Relaxed surfaces of Ti4SiN3 (P63/mmc)

Miller indices refer to the conventional cell with roughly a = 3.0 Å, c = 22.4 Å. A slab's termination, or an adsorbate's site, needn't be the most stable one. Unless it was free, the lattice is the bulk crystal's, which may come from another functional.

A (10-10) slab (24 N, 8 Si and 32 Ti atoms), relaxed in r2SCAN:
64
Lattice="2.9899 0 0 0 22.5049 0 0 0 29.373" pbc="T T F"
Si 0 16.879 7.546
Ti 1.495 14.901 8.426
Ti 1.495 18.857 8.426
N 0 13.693 9.095
N 0 20.064 9.095
Si 1.495 16.879 10.012
Ti 1.495 12.609 10.099
Ti 1.495 21.148 10.099
N 0 11.312 10.813
N 0 22.445 10.813
Ti 0 14.909 10.911
Ti 0 18.848 10.911
Ti 1.495 1.075 11.757
Ti 1.495 10.177 11.757
N 1.495 13.75 11.754
N 1.495 20.007 11.754
N 0 2.393 12.404
N 0 8.859 12.404
Ti 0 12.585 12.626
Si 0 16.879 12.627
Ti 0 21.172 12.626
Ti 1.495 3.52 13.256
Ti 1.495 7.733 13.256
N 1.495 11.274 13.385
N 1.495 22.483 13.385
Ti 1.495 14.927 13.487
Ti 1.495 18.831 13.487
Si 0 5.626 13.907
Ti 0 1.218 14.259
Ti 0 10.034 14.259
N 0 13.762 14.382
N 0 19.995 14.382
N 1.495 2.51 14.991
N 1.495 8.742 14.991
Ti 1.495 12.471 15.114
Ti 1.495 21.287 15.114
Si 1.495 16.879 15.466
Ti 0 3.674 15.886
Ti 0 7.578 15.886
N 0 0.022 15.988
N 0 11.231 15.988
Ti 0 14.772 16.117
Ti 0 18.985 16.117
Ti 1.495 1.333 16.747
Si 1.495 5.626 16.746
Ti 1.495 9.919 16.747
N 1.495 13.645 16.969
N 1.495 20.112 16.969
N 0 2.498 17.619
N 0 8.755 17.619
Ti 0 12.328 17.616
Ti 0 21.429 17.616
Ti 1.495 3.657 18.462
Ti 1.495 7.596 18.462
N 1.495 0.06 18.56
N 1.495 11.192 18.56
Ti 0 1.357 19.274
Ti 0 9.896 19.274
Si 0 5.626 19.361
N 1.495 2.441 20.278
N 1.495 8.811 20.278
Ti 0 3.648 20.947
Ti 0 7.604 20.947
Si 1.495 5.626 21.827

A (10-11) slab (24 N, 8 Si and 32 Ti atoms), relaxed in r2SCAN with the first 38 atoms held:
64
Lattice="2.9899 0 0 1.495 22.6534 0 0 0 29.475" pbc="T T F"
N 2.99 10.587 11.621
Ti 1.495 20.629 11.908
Ti 2.99 14.172 12.034
N 2.99 1.643 12.33
Ti 1.495 9.253 12.336
Ti 2.99 18.18 12.495
N 1.495 12.92 12.758
N 2.99 21.765 12.907
N 2.99 7.957 13.056
Ti 1.495 2.697 13.32
Ti 2.99 11.624 13.478
N 1.495 19.234 13.485
Ti 1.495 6.705 13.781
Ti 2.99 0.248 13.907
Si 2.99 15.979 13.979
N 1.495 10.291 14.193
Si 2.99 4.603 14.408
Ti 2.99 20.333 14.48
Ti 1.495 13.876 14.606
N 1.495 1.347 14.902
Ti 2.99 8.957 14.909
Ti 1.495 17.884 15.067
N 2.99 12.624 15.331
N 1.495 21.469 15.48
N 1.495 7.661 15.629
Ti 2.99 2.401 15.892
Ti 1.495 11.328 16.05
N 2.99 18.939 16.057
Ti 2.99 6.409 16.353
Ti 2.99 22.606 16.479
Si 1.495 15.683 16.551
N 2.99 9.995 16.766
Si 1.495 4.307 16.98
Ti 1.495 20.037 17.053
Ti 2.99 13.58 17.178
N 2.99 1.051 17.474
Ti 1.495 8.661 17.481
N 1.495 12.328 17.903
Ti 2.99 18.817 7.557
N 1.495 19.876 8.33
Si 2.99 16.513 8.543
Ti 2.99 20.885 9.455
Ti 1.495 14.48 9.612
Ti 1.495 18.419 9.959
N 2.99 13.183 10.111
N 1.495 22.105 10.334
N 2.99 19.525 10.923
Ti 1.495 11.971 10.997
Ti 1.495 0.444 11.427
Si 1.495 16.281 11.4
N 2.99 21.104 18.1
N 2.99 7.392 18.203
Ti 1.495 2.112 18.422
Ti 2.99 10.965 18.505
Ti 1.495 6.124 18.88
Ti 1.495 22.345 18.958
N 1.495 9.74 19.364
Si 2.99 4.021 19.504
Ti 2.99 8.359 19.952
N 1.495 0.693 20.072
N 1.495 7.135 20.813
Ti 2.99 1.843 20.855
Ti 2.99 5.838 21.311
Si 1.495 3.744 21.922

A (10-12) slab (30 N, 10 Si and 40 Ti atoms), relaxed in r2SCAN:
80
Lattice="2.9899 0 0 0 23.0931 0 0 0 31.4591" pbc="T T F"
Ti 0 18.3 7.553
Si 0 15.941 8.283
N 1.495 19.22 8.462
Ti 1.495 13.909 9.245
N 0 12.587 9.605
Ti 0 20.096 9.694
Ti 1.495 17.62 9.961
Ti 1.495 11.271 10.313
N 0 9.835 10.702
N 1.495 21.197 10.654
N 0 18.612 11.037
Si 1.495 15.427 11.25
Ti 1.495 8.507 11.362
N 0 7.07 11.718
Ti 0 13.316 11.666
Ti 0 22.104 11.799
Ti 1.495 19.596 12.133
N 1.495 11.996 12.191
Ti 1.495 5.807 12.363
Ti 0 17.175 12.534
N 1.495 0.143 12.72
Si 0 3.569 12.671
Ti 0 10.648 12.732
N 1.495 9.239 13.229
N 0 20.681 13.193
N 1.495 18.105 13.619
Ti 0 1.123 13.719
Ti 0 7.831 13.759
Si 0 14.879 13.765
Ti 1.495 12.754 14.151
N 1.495 6.477 14.291
Ti 1.495 21.762 14.296
N 0 11.418 14.681
Ti 0 19.139 14.665
Ti 0 5.168 14.852
Si 1.495 2.998 14.985
Ti 1.495 16.625 15.096
Ti 1.495 10.039 15.209
N 0 22.791 15.311
N 0 8.643 15.73
N 1.495 20.19 15.73
N 0 17.588 16.148
Ti 1.495 7.247 16.25
Ti 1.495 0.661 16.364
Si 1.495 14.288 16.474
Ti 0 12.119 16.607
N 0 5.868 16.778
Ti 0 21.24 16.794
N 1.495 10.81 17.168
Ti 1.495 18.618 17.163
Ti 1.495 4.532 17.308
Si 0 2.408 17.694
Ti 0 9.455 17.7
Ti 0 16.163 17.74
N 1.495 22.274 17.84
N 1.495 8.047 18.23
N 0 19.698 18.266
Ti 0 6.638 18.727
N 1.495 17.143 18.739
Si 0 13.717 18.788
Ti 0 0.112 18.926
Ti 1.495 11.479 19.096
N 1.495 5.291 19.268
Ti 1.495 20.783 19.326
N 0 10.217 19.741
Ti 0 18.276 19.66
Ti 0 3.97 19.793
Ti 1.495 8.78 20.097
Si 1.495 1.859 20.209
N 0 21.767 20.423
N 0 7.451 20.758
N 1.495 19.183 20.805
Ti 1.495 6.015 21.146
Ti 1.495 22.76 21.498
Ti 0 20.283 21.765
N 0 4.699 21.854
Ti 1.495 3.378 22.214
N 1.495 21.159 22.997
Si 0 1.345 23.176
Ti 0 22.08 23.907

A (20-23) slab (48 N, 16 Si and 64 Ti atoms), relaxed in r2SCAN with the first 83 atoms held:
128
Lattice="2.9899 0 0 1.495 45.6752 0 0 0 29.8793" pbc="T T F"
Ti 2.99 22.815 11.577
Ti 1.495 8.836 11.792
Ti 2.99 13.764 11.767
Ti 2.99 34.197 11.79
N 2.99 44.354 11.791
Ti 1.495 20.218 12.005
N 1.495 41.795 12.225
Ti 1.495 2.235 12.405
N 2.99 7.502 12.438
N 1.495 12.474 12.42
N 1.495 32.825 12.429
Ti 2.99 17.74 12.453
Si 2.99 38.516 12.535
N 1.495 23.856 12.633
Ti 1.495 45.432 12.853
Ti 1.495 36.382 13.043
Ti 1.495 6.211 13.091
Ti 2.99 11.139 13.066
N 2.99 21.296 13.067
Ti 2.99 31.454 13.068
Ti 2.99 42.836 13.281
N 1.495 18.737 13.501
Si 2.99 4.076 13.599
N 1.495 9.767 13.705
Ti 2.99 24.853 13.681
N 1.495 30.119 13.714
N 2.99 35.091 13.696
Ti 1.495 40.357 13.729
Si 2.99 15.458 13.811
N 1.495 0.798 13.909
Ti 1.495 22.374 14.129
Ti 2.99 8.396 14.344
Ti 1.495 13.324 14.319
Ti 1.495 33.756 14.342
N 1.495 43.914 14.343
Ti 2.99 28.828 14.367
Ti 2.99 19.778 14.557
N 2.99 41.354 14.777
Si 1.495 26.694 14.874
Ti 2.99 1.795 14.957
N 1.495 7.061 14.99
N 2.99 12.033 14.972
Ti 1.495 17.299 15.005
N 2.99 32.385 14.981
Si 1.495 38.076 15.087
N 2.99 23.415 15.185
Ti 2.99 44.992 15.405
Ti 2.99 5.771 15.643
Ti 1.495 10.699 15.617
N 1.495 20.856 15.619
Ti 1.495 31.013 15.62
Ti 2.99 35.941 15.595
Ti 1.495 42.395 15.833
N 2.99 18.296 16.053
Si 1.495 3.636 16.15
Ti 1.495 24.412 16.232
N 1.495 34.651 16.248
N 2.99 9.327 16.257
N 2.99 29.679 16.265
Ti 2.99 39.917 16.281
Si 1.495 15.018 16.363
N 2.99 0.358 16.46
Ti 2.99 21.934 16.681
Ti 1.495 7.955 16.896
Ti 2.99 12.883 16.87
Ti 1.495 28.388 16.919
Ti 2.99 33.316 16.893
N 2.99 43.473 16.894
Ti 1.495 19.338 17.108
N 1.495 40.914 17.329
Si 2.99 26.253 17.426
Ti 1.495 1.355 17.508
N 2.99 6.621 17.541
N 1.495 11.593 17.524
N 1.495 31.944 17.532
Si 2.99 37.635 17.639
N 1.495 22.975 17.736
Ti 1.495 44.551 17.956
Ti 1.495 35.501 18.146
Ti 1.495 5.33 18.194
Ti 2.99 10.258 18.169
N 2.99 20.416 18.17
Ti 2.99 30.573 18.172
Ti 2.99 18.659 7.566
Si 2.99 16.3 8.428
N 1.495 19.675 8.394
Ti 1.495 41.164 8.812
Ti 1.495 14.198 9.369
N 1.495 44.927 9.499
Ti 2.99 20.633 9.569
N 2.99 42.158 9.631
Si 1.495 38.87 9.734
N 2.99 12.875 9.796
Ti 1.495 18.135 9.939
Ti 1.495 0.067 10.355
N 1.495 21.825 10.481
Ti 1.495 11.598 10.602
Ti 2.99 36.801 10.642
Ti 1.495 43.287 10.594
N 2.99 19.183 10.96
N 1.495 35.471 11.035
N 2.99 10.15 11.076
Si 1.495 15.907 11.245
Ti 2.99 40.718 11.245
N 2.99 1.323 11.388
Ti 2.99 41.958 18.181
Si 2.99 3.196 18.693
Ti 2.99 23.991 18.742
N 1.495 29.268 18.821
N 1.495 8.945 18.883
N 2.99 34.246 18.859
Ti 1.495 21.562 19.143
N 2.99 45.536 19.067
Ti 2.99 7.516 19.348
Ti 1.495 32.834 19.329
Ti 2.99 27.965 19.425
Ti 2.99 0.945 19.925
Si 1.495 25.833 19.932
N 2.99 31.547 20.108
N 1.495 6.248 20.156
N 2.99 22.485 20.315
Ti 2.99 4.928 20.592
Ti 1.495 30.137 20.621
Si 1.495 2.796 21.092
Ti 1.495 23.588 21.163
N 2.99 28.868 21.411
Ti 1.495 27.545 21.838
Si 2.99 25.423 22.337
